Relaxed point defects in GaInSb2 (Pna21)

Each is one defect in a periodic cell, named by the atoms that it adds and removes. Nearby atoms may have rearranged, and its site needn't be the most stable one. Unless it was free, the lattice is the bulk crystal's, which may come from another functional.

One interstitial Ga atom (Ga13In12Sb24, charge +3), relaxed in r2SCAN+rVV10:
49
Lattice="-7.6902 0 7.3338 0 -8.8965 7.3338 7.6902 8.8965 7.3338" pbc="T T T"
Sb 0.53 0.984 2.631
Ga -0.66 -1.135 3.654
Sb -0.613 -0.842 6.288
Sb 3.375 5.476 6.438
Sb -0.728 -5.694 6.467
Sb -4.53 1.188 6.454
Sb 3.171 1.196 6.509
Sb -0.55 3.316 6.452
In 0.389 -3.249 7.176
Ga 0.687 1.186 7.346
In -3.226 -1.136 7.353
Ga 4.493 3.291 7.378
Ga 2.617 -4.242 8.66
Sb -3.318 -5.518 9.959
Sb 0.527 1.042 9.965
Sb -3.241 3.307 10.009
Sb 4.344 3.39 10.007
Sb -7.095 -3.273 10.147
Sb 0.717 5.728 10.139
Sb 0.654 -3.253 10.217
Sb -3.2 -1.253 10.175
Sb 4.555 -1.211 10.175
Sb 4.537 7.678 10.162
Ga -4.579 -3.415 10.835
In -4.557 -7.838 10.966
In -0.701 -5.629 10.978
Ga -0.709 -1.025 10.998
In 3.14 1.067 11.031
In 6.97 3.284 10.984
Ga 3.224 5.55 10.991
In -4.593 1.018 11.051
In -0.48 3.399 11.066
Ga 3.315 -3.304 11.18
Sb -4.313 -3.426 13.57
Sb -0.528 -0.986 13.627
Sb 3.297 5.445 13.629
Sb -0.494 7.931 13.646
Sb 3.139 1.192 13.831
Sb -0.701 3.279 13.852
Ga -3.048 -5.67 14.531
Ga 0.638 1.158 14.65
Ga 4.448 3.321 14.649
Ga -7.008 -7.73 14.677
In 0.723 -3.254 14.671
In -3.127 -1.082 14.695
In 4.603 -1.039 14.692
In 0.682 5.589 14.658
Sb 0.515 1.007 17.284
Ga -0.629 -1.105 18.354

One interstitial Ga atom (Ga13In12Sb24, charge +1), relaxed in r2SCAN+rVV10:
49
Lattice="-7.6902 0 7.3338 0 -8.8965 7.3338 7.6902 8.8965 7.3338" pbc="T T T"
Sb 0.538 0.997 2.624
Ga -0.647 -1.145 3.61
Sb -0.549 -1.01 6.249
Sb 3.253 5.486 6.312
Sb -0.703 -5.637 6.455
Sb -4.535 1.218 6.468
Sb 3.144 1.216 6.464
Sb -0.722 3.239 6.466
In 0.662 -3.322 7.287
In -3.152 -1.085 7.306
Ga 0.627 1.124 7.253
Ga 4.463 3.33 7.304
Sb 0.596 0.874 9.89
Sb 4.371 3.434 9.946
Sb -3.306 -5.45 9.951
Sb -3.295 3.414 9.961
Sb -7.003 -3.259 10.142
Sb 0.651 -3.294 10.109
Sb -3.151 -1.208 10.123
Sb 4.563 -1.201 10.128
Sb 4.517 7.711 10.149
Sb 0.695 5.624 10.163
Ga 3.155 -3.341 10.95
In -0.592 3.158 10.909
In -4.509 -7.761 10.988
In -0.694 -5.606 10.982
Ga -4.48 -3.33 10.97
Ga -0.651 -1.187 10.973
In -4.527 1.078 10.979
In 3.192 1.095 10.985
In 6.991 3.338 10.976
Ga 3.226 5.562 10.977
Ga -1.868 5.569 12.204
Sb -4.399 -3.422 13.613
Sb -0.557 -0.998 13.612
Sb 3.324 5.484 13.615
Sb -0.545 7.91 13.648
Sb 3.149 1.242 13.789
Sb -0.688 3.253 13.786
Ga -3.236 -5.548 14.634
In -3.179 -1.102 14.633
Ga 0.645 1.115 14.627
Ga 4.481 3.352 14.641
Ga -7.037 -7.714 14.657
In 0.589 -3.331 14.671
In 4.492 -1.056 14.683
In 0.722 5.571 14.665
Sb 0.569 1.067 17.256
Ga -0.573 -1.061 18.287

Sb in place of one Ga atom (Ga23In24Sb49, charge +2), relaxed in r2SCAN+rVV10:
96
Lattice="-7.6902 -8.8965 -7.3338 -7.6902 8.8965 -7.3338 15.3804 0 -7.3338" pbc="T T T"
Sb 0.56 1.025 -19.153
Ga 3.239 -3.337 -18.323
Ga -0.652 -1.201 -18.322
In -4.54 1.094 -18.3
In 3.271 1.102 -18.299
Sb 3.306 -3.411 -15.677
Sb -8.212 -1.013 -15.693
Sb -0.546 -1.017 -15.679
Sb 3.297 5.464 -15.678
Sb -4.563 1.204 -15.49
Sb 3.126 1.209 -15.487
Sb -0.721 3.261 -15.487
In -3.174 -1.104 -14.656
Ga -7.065 1.127 -14.662
Ga 0.613 1.129 -14.668
Ga -3.234 3.332 -14.662
Ga 4.467 3.332 -14.653
Ga 4.377 -5.583 -14.629
In 0.676 -3.344 -14.65
In -10.799 -1.195 -14.626
In 4.528 -1.094 -14.641
In 0.676 5.569 -14.648
Sb 0.551 -7.881 -12.021
Sb -3.275 -5.467 -12.028
Sb 4.366 -5.481 -11.996
Sb -7.129 1.011 -12.019
Sb 0.554 1.017 -12.021
Sb 8.239 1.018 -12.024
Sb -10.969 3.438 -12.009
Sb -3.29 3.414 -12.015
Sb 4.397 3.418 -12.009
Sb -6.946 -3.244 -11.844
Sb 0.729 -3.249 -11.834
Sb 8.428 -3.231 -11.826
Sb -10.79 -1.224 -11.822
Sb -3.111 -1.205 -11.839
Sb 4.572 -1.204 -11.83
Sb 0.729 5.636 -11.831
Sb 8.427 5.621 -11.823
Sb 4.547 7.69 -11.817
In -8.363 -5.55 -11.085
In -0.663 -5.556 -11
In 6.965 -5.47 -10.966
Ga -4.443 -3.332 -11.016
Ga 3.227 -3.318 -10.991
Ga 10.929 -3.327 -10.989
Ga -8.282 -1.13 -11.001
Ga -0.609 -1.126 -11.004
Ga 7.072 -1.113 -10.996
In -4.513 1.093 -10.994
In 3.168 1.097 -10.988
In 10.849 1.098 -11.004
In -8.346 3.328 -10.992
In -0.674 3.337 -10.992
In 7.007 3.323 -10.984
Ga 3.227 5.549 -10.991
Ga -4.448 5.562 -11.017
Ga -0.599 7.765 -11.008
Sb -4.385 -3.411 -8.364
Sb -8.247 -1.001 -8.354
Sb -0.55 -1.021 -8.352
Sb -4.388 5.456 -8.367
Sb -8.333 7.749 -8.393
Sb 3.298 -3.426 -8.346
Sb 7.137 -1.019 -8.349
Sb 3.3 5.473 -8.346
Sb -4.378 -7.708 -8.229
Sb -0.706 -5.649 -8.179
Sb -8.506 -5.494 -8.228
Sb -4.572 1.199 -8.177
Sb 3.129 1.203 -8.167
Sb 10.779 1.204 -8.186
Sb -8.417 3.25 -8.174
Sb -0.724 3.255 -8.17
Sb 6.969 3.258 -8.168
Ga 0.617 1.127 -7.365
Sb -7.056 -7.761 -7.323
Ga -3.191 -5.499 -7.309
In -6.967 -3.265 -7.297
In 0.682 -3.334 -7.332
In -3.164 -1.088 -7.331
In 4.519 -1.104 -7.332
In 12.118 -1.089 -7.281
Ga -7.07 1.132 -7.334
Ga 8.28 1.125 -7.331
Ga -3.23 3.311 -7.343
Ga 4.463 3.33 -7.344
In -6.971 5.496 -7.291
In 0.684 5.552 -7.332
Sb 0.557 1.015 -4.703
Sb -3.311 3.42 -4.694
Sb 0.737 -3.269 -4.509
Sb -3.13 -1.204 -4.509
Sb 4.59 -1.222 -4.513
In 3.186 1.091 -3.753
Ga -0.609 -1.135 -3.746

One interstitial In atom (Ga24In25Sb48, charge +1), relaxed in r2SCAN+rVV10:
97
Lattice="-7.6902 -8.8965 -7.3338 -7.6902 8.8965 -7.3338 15.3804 0 -7.3338" pbc="T T T"
Sb 0.569 1.015 -19.335
Ga 3.24 -3.336 -18.336
Ga -0.6 -1.137 -18.334
In -4.52 1.082 -18.337
In 3.185 1.086 -18.313
Sb 3.298 -3.429 -15.689
Sb -8.241 -1.046 -15.703
Sb -0.543 -1.031 -15.686
Sb 3.173 5.474 -15.642
Sb -4.556 1.182 -15.522
Sb 3.122 1.185 -15.499
Sb -0.746 3.22 -15.505
Ga 4.458 -5.565 -14.669
In 0.684 -3.349 -14.656
In -10.846 -1.11 -14.657
In -3.162 -1.12 -14.664
In 4.523 -1.117 -14.659
Ga -7.063 1.091 -14.727
Ga 0.613 1.11 -14.668
Ga -3.247 3.307 -14.672
Ga 4.446 3.312 -14.676
In 0.538 5.55 -14.605
Sb -7.044 0.839 -12.09
Sb 0.554 -7.899 -12.019
Sb -3.261 -5.483 -12.02
Sb 4.391 -5.492 -12.023
Sb 0.554 1.006 -12.021
Sb 8.246 0.999 -12
Sb -10.95 3.41 -12
Sb -3.294 3.404 -12.024
Sb 4.407 3.411 -12.028
Sb 8.334 -3.266 -11.871
Sb -6.942 -3.298 -11.844
Sb 0.747 -3.269 -11.835
Sb -10.804 -1.213 -11.841
Sb -3.087 -1.237 -11.843
Sb 4.562 -1.212 -11.844
Sb 0.728 5.621 -11.808
Sb 8.423 5.629 -11.826
Sb 4.583 7.677 -11.829
In -8.232 3.126 -11.074
In -8.369 -5.566 -10.994
In -0.651 -5.569 -10.99
In 6.993 -5.582 -10.985
Ga -4.437 -3.351 -11.002
Ga 3.244 -3.345 -11.002
Ga 10.814 -3.325 -11.036
Ga -8.304 -1.208 -11.007
Ga -0.589 -1.148 -11.006
Ga 7.05 -1.125 -10.993
In -4.465 1.061 -10.99
In 3.17 1.095 -11.008
In 10.855 1.116 -10.975
In -0.682 3.318 -10.994
In 7.016 3.328 -10.992
Ga -4.438 5.549 -10.999
Ga 3.245 5.548 -11.003
Ga -0.613 7.749 -11.014
In -9.539 5.545 -9.758
Sb 3.309 -3.438 -8.354
Sb -8.243 -1.048 -8.363
Sb -0.525 -1.028 -8.354
Sb -4.365 5.46 -8.354
Sb 3.299 5.458 -8.351
Sb -4.388 -3.443 -8.347
Sb 7.118 -1.008 -8.347
Sb -4.549 -7.698 -8.16
Sb -0.711 -5.664 -8.168
Sb -8.42 -5.649 -8.178
Sb -4.549 1.184 -8.173
Sb 3.136 1.202 -8.191
Sb 10.808 1.209 -8.164
Sb -8.37 3.173 -8.166
Sb -0.72 3.241 -8.178
Sb 6.975 3.248 -8.172
In -7.015 -3.357 -7.353
In -3.148 -1.122 -7.359
Ga 0.634 1.128 -7.372
Ga -7.04 -7.71 -7.304
Ga -3.211 -5.573 -7.329
In 0.688 -3.359 -7.347
In 4.501 -1.105 -7.327
In 12.194 -1.087 -7.305
Ga -7.034 1.031 -7.309
Ga 8.3 1.123 -7.332
Ga -3.219 3.311 -7.334
Ga 4.47 3.319 -7.34
In -6.965 5.539 -7.304
In 0.68 5.54 -7.331
Sb 0.622 1.083 -4.725
Sb -3.292 3.415 -4.686
Sb 0.743 -3.288 -4.514
Sb -3.122 -1.178 -4.526
Sb 4.574 -1.219 -4.51
Ga -0.539 -1.033 -3.723
In 3.219 1.101 -3.647
Sb -0.509 -0.977 -1

Sb in place of one In atom (Ga24In23Sb49, charge +2), relaxed in r2SCAN+rVV10:
96
Lattice="-7.6902 -8.8965 -7.3338 -7.6902 8.8965 -7.3338 15.3804 0 -7.3338" pbc="T T T"
Sb 0.507 1.031 -19.351
Ga 3.178 -3.356 -18.304
Ga -0.617 -1.168 -18.297
In -4.544 1.1 -18.321
Sb 3.168 1.097 -18.324
Sb 3.274 -3.437 -15.668
Sb -8.231 -1.02 -15.68
Sb -0.569 -1.035 -15.665
Sb 3.274 5.496 -15.668
Sb -4.576 1.203 -15.505
Sb -0.746 3.28 -15.484
Sb 3.117 1.2 -15.447
Ga 4.455 -5.581 -14.671
In 4.559 -1.162 -14.662
In -10.868 -1.086 -14.733
In -3.199 -1.104 -14.653
Ga -7.082 1.13 -14.68
Ga 0.544 1.131 -14.689
Ga -3.261 3.332 -14.663
Ga 4.488 3.383 -14.69
In 0.657 -3.354 -14.637
In 0.657 5.58 -14.638
Sb 0.535 -7.873 -12.018
Sb -3.309 -5.464 -12.02
Sb 4.396 -5.494 -12.023
Sb -7.11 1.02 -12.032
Sb 0.561 1.018 -12.035
Sb 8.248 1.02 -12.014
Sb -3.29 3.423 -12.015
Sb 4.385 3.409 -12.035
Sb -10.959 3.459 -12.027
Sb 8.4 -3.232 -11.851
Sb -10.797 -1.25 -11.869
Sb 0.729 -3.266 -11.825
Sb -6.994 -3.25 -11.845
Sb -3.12 -1.21 -11.836
Sb 4.561 -1.197 -11.841
Sb 8.395 5.631 -11.847
Sb 0.731 5.656 -11.827
Sb 4.582 7.717 -11.845
In -8.367 -5.564 -10.987
In -0.694 -5.554 -10.989
In 6.994 -5.488 -10.953
Ga -4.475 -3.324 -11.002
Ga 3.237 -3.338 -11.004
Ga 10.874 -3.307 -10.968
Ga -8.269 -1.091 -10.98
Ga -0.609 -1.134 -11.018
Ga 7.066 -1.109 -10.998
In -4.497 1.099 -10.984
In 3.162 1.099 -10.975
In 10.861 1.097 -10.992
In -8.309 3.316 -10.965
In -0.668 3.346 -11.005
In 7 3.325 -10.993
Ga -4.467 5.559 -11.007
Ga 3.242 5.572 -11.013
Ga -0.621 7.774 -11
Sb 3.291 -3.417 -8.353
Sb -0.548 -1.01 -8.367
Sb -4.4 5.467 -8.351
Sb 3.292 5.472 -8.361
Sb -4.397 -3.412 -8.344
Sb -8.219 -1.005 -8.343
Sb 7.132 -1.006 -8.35
Sb -4.573 -7.692 -8.206
Sb -8.419 -5.641 -8.16
Sb -0.725 -5.638 -8.16
Sb -4.565 1.21 -8.162
Sb 3.115 1.206 -8.161
Sb 10.802 1.207 -8.176
Sb -8.394 3.258 -8.161
Sb -0.726 3.252 -8.182
Sb 6.954 3.252 -8.173
Ga -7.058 -7.765 -7.376
Ga -3.245 -5.582 -7.385
In -7.012 -3.345 -7.334
In 0.672 -3.326 -7.338
In -3.158 -1.091 -7.331
In 4.514 -1.099 -7.323
In 12.208 -1.078 -7.328
Ga -7.062 1.134 -7.321
Ga 0.604 1.13 -7.345
Ga 8.297 1.134 -7.335
Ga -3.225 3.333 -7.335
Ga 4.449 3.334 -7.336
In 0.673 5.547 -7.337
In -7.01 5.576 -7.331
Sb 0.534 1.016 -4.694
Sb -3.287 3.438 -4.682
Sb 0.71 -3.252 -4.513
Sb -3.114 -1.223 -4.511
Sb 4.565 -1.214 -4.503
Ga -0.614 -1.126 -3.668
In 3.162 1.097 -3.704
Sb -0.557 -1.012 -1.013

Ga in place of one Sb atom (Ga25In24Sb47, charge -2), relaxed in r2SCAN+rVV10:
96
Lattice="-7.6902 -8.8965 -7.3338 -7.6902 8.8965 -7.3338 15.3804 0 -7.3338" pbc="T T T"
Sb 0.614 1.03 -19.351
Ga 3.248 -3.307 -18.323
Ga -0.591 -1.096 -18.334
In -4.498 1.107 -18.332
In 3.162 1.121 -18.066
Sb -4.391 -3.409 -15.679
Sb 3.34 -3.38 -15.67
Sb -8.232 -1.002 -15.688
Sb -0.513 -0.963 -15.679
Sb 3.334 5.463 -15.679
Sb -4.55 1.215 -15.503
Ga 3.115 1.253 -15.474
Sb -0.702 3.236 -15.493
Ga 4.457 -5.542 -14.678
In 0.701 -3.305 -14.689
In -3.128 -1.093 -14.677
In 4.374 -0.883 -14.733
Ga -7.058 1.138 -14.665
Ga 0.824 1.163 -14.737
Ga 4.363 3.174 -14.74
Ga -3.204 3.352 -14.683
In 0.7 5.555 -14.689
In -10.847 -1.092 -14.635
Sb 0.567 1.021 -12.06
Sb 4.406 3.431 -12.057
Sb 0.565 -7.871 -12.018
Sb -3.284 -5.469 -12.017
Sb 4.411 -5.46 -12.018
Sb -7.143 1.024 -12.01
Sb 8.239 1.031 -12.029
Sb -11.013 3.388 -12.012
Sb -3.277 3.425 -12.022
Sb 0.742 -3.237 -11.85
Sb 4.588 -1.201 -11.887
Sb 0.743 5.641 -11.851
Sb -6.961 -3.238 -11.836
Sb 8.427 -3.244 -11.833
Sb -10.832 -1.152 -11.826
Sb -3.101 -1.196 -11.847
Sb 8.427 5.657 -11.835
Sb 4.587 7.694 -11.84
In 7.035 -5.566 -10.985
In -8.362 -5.545 -10.992
In -0.658 -5.54 -10.997
Ga -4.449 -3.317 -11.006
Ga 3.255 -3.299 -11.009
Ga 10.94 -3.335 -10.997
Ga -8.324 -1.124 -10.985
Ga -0.589 -1.101 -11.005
Ga 7.07 -1.12 -11.008
In -4.517 1.104 -10.998
In 3.187 1.101 -11.019
In 10.858 1.108 -10.999
In -8.395 3.346 -10.981
In -0.648 3.324 -11.002
In 7.003 3.357 -10.999
Ga -4.449 5.567 -11.007
Ga 3.254 5.554 -11.004
Ga -0.595 7.767 -11.008
Sb -4.391 -3.415 -8.354
Sb 3.293 -3.408 -8.352
Sb 7.151 -1.005 -8.351
Sb -4.383 5.491 -8.354
Sb -8.302 -1.014 -8.331
Sb -0.551 -1.003 -8.348
Sb -4.558 -7.681 -8.166
Sb -8.404 -5.628 -8.167
Sb -0.714 -5.636 -8.173
Sb -4.577 1.213 -8.173
Sb 3.131 1.216 -8.185
Sb 10.82 1.219 -8.173
Sb -8.446 3.273 -8.156
Sb -0.719 3.263 -8.174
Sb 6.981 3.275 -8.169
Ga -7.1 1.133 -7.362
Ga -7.074 -7.759 -7.323
Ga -3.222 -5.55 -7.318
In -7.02 -3.3 -7.327
In 0.678 -3.324 -7.323
In -3.171 -1.088 -7.327
In 4.527 -1.086 -7.335
In 12.206 -1.099 -7.335
Ga 0.627 1.139 -7.338
Ga 8.309 1.142 -7.339
Ga -3.23 3.337 -7.338
Ga 4.469 3.338 -7.34
In -7.012 5.55 -7.329
In 0.681 5.569 -7.323
Sb 0.56 1.025 -4.684
Sb -3.292 3.433 -4.684
Sb 0.728 -3.257 -4.502
Sb -3.115 -1.196 -4.507
Sb 4.582 -1.2 -4.511
Ga -0.607 -1.125 -3.668
In 3.178 1.104 -3.651
Sb -0.541 -1.007 -1.015

In in place of one Sb atom (Ga24In25Sb47, charge -2), relaxed in r2SCAN+rVV10:
96
Lattice="-7.6902 -8.8965 -7.3338 -7.6902 8.8965 -7.3338 15.3804 0 -7.3338" pbc="T T T"
Sb 0.586 1.027 -19.382
Ga 3.25 -3.315 -18.321
Ga -0.595 -1.095 -18.328
In -4.498 1.108 -18.321
In 3.164 1.1 -18.201
Sb -4.409 -3.421 -15.662
Sb 3.338 -3.414 -15.67
Sb -8.215 -1 -15.695
Sb -0.552 -0.978 -15.673
Sb 3.341 5.49 -15.67
Sb -4.548 1.216 -15.493
In 3.119 1.246 -15.478
Sb -0.747 3.257 -15.488
Ga 4.454 -5.562 -14.673
In 0.705 -3.295 -14.68
In -10.826 -1.095 -14.654
In -3.154 -1.107 -14.664
In 4.444 -0.995 -14.685
Ga -7.053 1.137 -14.66
Ga 0.695 1.166 -14.69
Ga 4.448 3.274 -14.693
Ga -3.234 3.37 -14.674
In 0.708 5.543 -14.678
Sb 0.569 -7.873 -12.015
Sb -3.284 -5.475 -12.013
Sb 4.413 -5.465 -12.014
Sb -7.143 1.02 -12.005
Sb 0.541 1.019 -12.023
Sb 8.235 1.025 -12.016
Sb -10.999 3.4 -12.034
Sb -3.279 3.422 -12.015
Sb 4.424 3.45 -12.021
Sb -10.811 -1.185 -11.852
Sb 8.432 -3.252 -11.823
Sb -6.961 -3.244 -11.83
Sb 0.742 -3.231 -11.844
Sb -3.107 -1.198 -11.838
Sb 4.599 -1.222 -11.846
Sb 0.748 5.635 -11.842
Sb 8.43 5.659 -11.824
Sb 4.584 7.697 -11.832
In 7.036 -5.57 -10.979
In -8.368 -5.547 -10.992
In -0.654 -5.539 -11.003
Ga -4.45 -3.322 -11.007
Ga 3.25 -3.315 -10.992
Ga 10.944 -3.342 -10.989
Ga -8.316 -1.129 -10.978
Ga -0.602 -1.109 -10.982
Ga 7.081 -1.13 -10.986
In -4.521 1.103 -10.989
In 3.187 1.101 -11.038
In 10.856 1.1 -10.993
In -8.395 3.341 -10.972
In -0.655 3.333 -10.98
In 7.018 3.356 -10.974
Ga -4.45 5.565 -11.009
Ga 3.255 5.563 -10.98
Ga -0.592 7.764 -11.012
Sb -4.375 -3.422 -8.36
Sb -4.357 5.493 -8.361
Sb 3.269 -3.397 -8.34
Sb -8.261 -1.034 -8.325
Sb -0.558 -1.002 -8.33
Sb 7.159 -1.013 -8.333
Sb -4.556 -7.683 -8.156
Sb -8.409 -5.622 -8.17
Sb -0.703 -5.642 -8.182
Sb -4.581 1.209 -8.165
Sb 3.134 1.212 -8.197
Sb 10.814 1.213 -8.17
Sb -0.725 3.257 -8.157
Sb -8.394 3.3 -8.147
Sb 6.985 3.279 -8.15
Ga -7.085 -7.758 -7.347
Ga -3.205 -5.549 -7.333
In -6.993 -3.319 -7.318
In 0.662 -3.326 -7.312
In -3.177 -1.09 -7.319
In 4.529 -1.086 -7.334
In 12.211 -1.083 -7.325
Ga -7.099 1.132 -7.348
Ga 0.634 1.137 -7.332
Ga 8.308 1.141 -7.331
Ga -3.234 3.33 -7.332
Ga 4.467 3.331 -7.335
In -6.97 5.57 -7.319
In 0.667 5.565 -7.313
Sb 0.561 1.023 -4.678
Sb -3.298 3.424 -4.681
Sb 0.726 -3.263 -4.495
Sb -3.117 -1.201 -4.502
Sb 4.583 -1.201 -4.509
Ga -0.608 -1.13 -3.668
In 3.179 1.1 -3.642
Sb -0.54 -1.014 -1.018
